Relaxed structures: I4/mmm Ba4As2O(001) on R-3m Bi2GeTe4(0001)

3 cells of Ba4As2O(001) on 5 of Bi2GeTe4(0001), with [1-10] along [10-10]; the film is strained by +3.3% and −0.6% in the plane and −0.6% along its normal. The learned potential PET-MAD placed the film on the substrate, for up to three pairs of terminations. DFT then relaxed up to 6 Å on each side of the interface, with the rest of the substrate held and the rest of the film rigid, and the same atoms of each slab alone.

The interface (18 As, 36 Ba, 20 Bi, 10 Ge, 9 O and 40 Te atoms), relaxed in r2SCAN+rVV10:
133
Lattice="0 7.5043 0 -10.8315 -3.7521 0 0 0 64.8" pbc="T T F"
Te -8.662 -2.5 6.742
Te -10.829 1.252 6.742
Te -6.496 1.252 6.742
Te -2.163 1.252 6.742
Te -4.33 5.005 6.742
Bi -10.826 -3.751 8.485
Bi -8.66 0.001 8.485
Bi -4.327 0.001 8.485
Bi -6.493 3.754 8.485
Bi -2.161 3.754 8.485
Te -10.829 -1.249 10.592
Te -6.497 -1.249 10.592
Te -8.663 2.503 10.592
Te -4.331 2.503 10.592
Te -2.164 6.255 10.592
Ge -8.665 -2.501 12.229
Ge -6.499 1.251 12.229
Ge -2.166 1.251 12.229
Ge -4.333 5.003 12.229
Ge 0 5.003 12.229
Te -8.665 0 13.877
Te -4.333 0 13.877
Te 0 0 13.877
Te -6.499 3.752 13.877
Te -2.166 3.752 13.877
Bi -6.499 -1.251 15.969
Bi -8.665 2.501 15.969
Bi -4.333 2.501 15.969
Bi 0 2.501 15.969
Bi -2.166 6.254 15.969
Te -8.665 -2.501 17.715
Te -6.499 1.251 17.715
Te -2.166 1.251 17.715
Te -4.333 5.003 17.715
Te 0 5.003 17.715
Te -8.665 0 20.836
Te -4.333 0 20.836
Te 0 0 20.836
Te -6.499 3.752 20.836
Te -2.166 3.752 20.836
Bi -6.499 -1.251 22.582
Bi -8.665 2.501 22.582
Bi -4.333 2.501 22.582
Bi 0 2.501 22.582
Bi -2.166 6.254 22.582
Te -8.665 -2.501 24.675
Te -6.499 1.251 24.675
Te -2.166 1.251 24.675
Te -4.333 5.003 24.675
Te 0 5.003 24.675
Ge -8.665 0 26.322
Ge -4.333 0 26.322
Ge 0 0 26.322
Ge -6.499 3.752 26.322
Ge -2.166 3.752 26.322
Te -6.506 -1.236 27.992
Te -8.674 2.511 27.995
Te -4.331 2.517 27.99
Te -0.002 2.485 28.026
Te -2.163 6.264 27.995
Bi -0.005 5.123 30.017
Bi -8.659 -2.477 30.083
Bi -6.473 1.212 30.087
Bi -2.187 1.272 30.08
Bi -4.367 4.963 30.087
Te -8.675 0.054 31.83
Te -2.167 3.801 31.828
Te -4.37 -0.08 31.895
Te -0.01 0.138 31.887
Te -6.472 3.674 31.896
Ba -7.154 -1.632 34.646
Ba -3.731 2.137 34.638
Ba -0.013 5.335 34.6
As -0.02 2.013 35.317
As -7.22 1.853 35.355
As -3.658 5.603 35.351
O -3.64 1.942 37.348
O -0.023 5.645 37.308
O -7.239 -1.812 37.351
Ba -1.814 0.044 37.411
Ba -9.066 3.797 37.424
Ba -9.035 0.046 37.648
Ba -5.397 0.042 37.602
Ba -5.48 3.794 37.608
Ba -1.841 3.797 37.646
As -7.243 1.918 39.943
As -0.022 1.918 39.943
As -3.633 5.671 39.943
Ba -7.247 -1.831 40.624
Ba -3.636 1.922 40.624
Ba -0.026 5.674 40.624
Ba -7.247 1.922 43.196
Ba -0.026 1.922 43.196
Ba -3.637 5.674 43.196
As -7.25 -1.831 43.878
As -3.639 1.921 43.878
As -0.029 5.673 43.878
Ba -9.05 0.045 46.194
Ba -5.44 0.046 46.194
Ba -1.829 0.045 46.194
O -7.245 1.923 46.193
O -0.024 1.923 46.193
Ba -9.051 3.798 46.194
Ba -5.439 3.797 46.194
Ba -1.83 3.798 46.194
O -3.635 5.675 46.193
As -7.243 -1.834 48.511
As -3.633 1.918 48.511
As -0.022 5.671 48.511
Ba -7.247 1.922 49.192
Ba -0.026 1.922 49.192
Ba -3.636 5.674 49.192
Ba -7.247 -1.83 51.764
Ba -3.637 1.922 51.764
Ba -0.026 5.674 51.764
As -7.25 1.921 52.446
As -0.029 1.921 52.446
As -3.639 5.673 52.446
Ba -9.05 0.048 54.9
Ba -5.428 0.045 54.899
Ba -1.829 0.048 54.9
Ba -9.039 3.798 54.899
Ba -5.44 3.8 54.9
Ba -1.818 3.798 54.899
O -7.234 -1.829 55.273
O -3.624 1.923 55.273
O -0.013 5.675 55.273
As -7.233 1.906 57.113
As -0.012 1.905 57.113
As -3.622 5.658 57.113
Ba -7.244 -1.809 57.834
Ba -3.633 1.943 57.834
Ba -0.023 5.695 57.834

The strained slab of I4/mmm Ba4As2O(001) alone (18 As, 36 Ba and 9 O atoms), relaxed in r2SCAN+rVV10:
63
Lattice="0 7.5043 0 -10.8315 -3.7521 0 0 0 38.4" pbc="T T F"
Ba -7.251 -1.832 7.621
Ba -3.65 2.01 7.62
Ba -0.029 5.508 7.618
As -7.249 1.86 8.278
As -0.029 1.939 8.277
As -3.643 5.565 8.277
O -7.252 -1.867 10.168
O -3.642 1.89 10.169
O -0.031 5.624 10.165
Ba -1.84 -0.003 10.439
Ba -9.036 0.023 10.537
Ba -5.423 -0.008 10.488
Ba -5.469 3.746 10.524
Ba -9.077 3.772 10.467
Ba -1.831 3.747 10.559
As -7.253 1.878 12.953
As -0.033 1.878 12.953
As -3.643 5.63 12.953
Ba -7.257 -1.871 13.634
Ba -3.646 1.881 13.634
Ba -0.036 5.633 13.634
Ba -7.257 1.882 16.206
Ba -0.036 1.882 16.206
Ba -3.647 5.634 16.206
As -7.26 -1.872 16.889
As -3.65 1.88 16.889
As -0.039 5.633 16.889
Ba -9.06 0.005 19.204
Ba -5.451 0.006 19.204
Ba -1.839 0.004 19.204
O -7.255 1.883 19.203
O -0.034 1.883 19.203
Ba -9.061 3.758 19.204
Ba -5.449 3.757 19.204
Ba -1.84 3.758 19.204
O -3.645 5.635 19.203
As -7.253 -1.874 21.521
As -3.643 1.878 21.521
As -0.033 5.63 21.521
Ba -7.257 1.881 22.202
Ba -0.036 1.881 22.202
Ba -3.646 5.633 22.202
Ba -7.257 -1.87 24.774
Ba -3.647 1.882 24.774
Ba -0.036 5.634 24.774
As -7.26 1.881 25.456
As -0.039 1.88 25.456
As -3.65 5.633 25.456
Ba -9.06 0.008 27.91
Ba -5.439 0.005 27.909
Ba -1.839 0.008 27.91
Ba -9.049 3.757 27.909
Ba -5.45 3.76 27.91
Ba -1.828 3.757 27.909
O -7.244 -1.87 28.283
O -3.634 1.882 28.283
O -0.023 5.635 28.283
As -7.243 1.865 30.123
As -0.022 1.865 30.123
As -3.632 5.617 30.123
Ba -7.254 -1.85 30.844
Ba -3.643 1.902 30.844
Ba -0.033 5.655 30.844
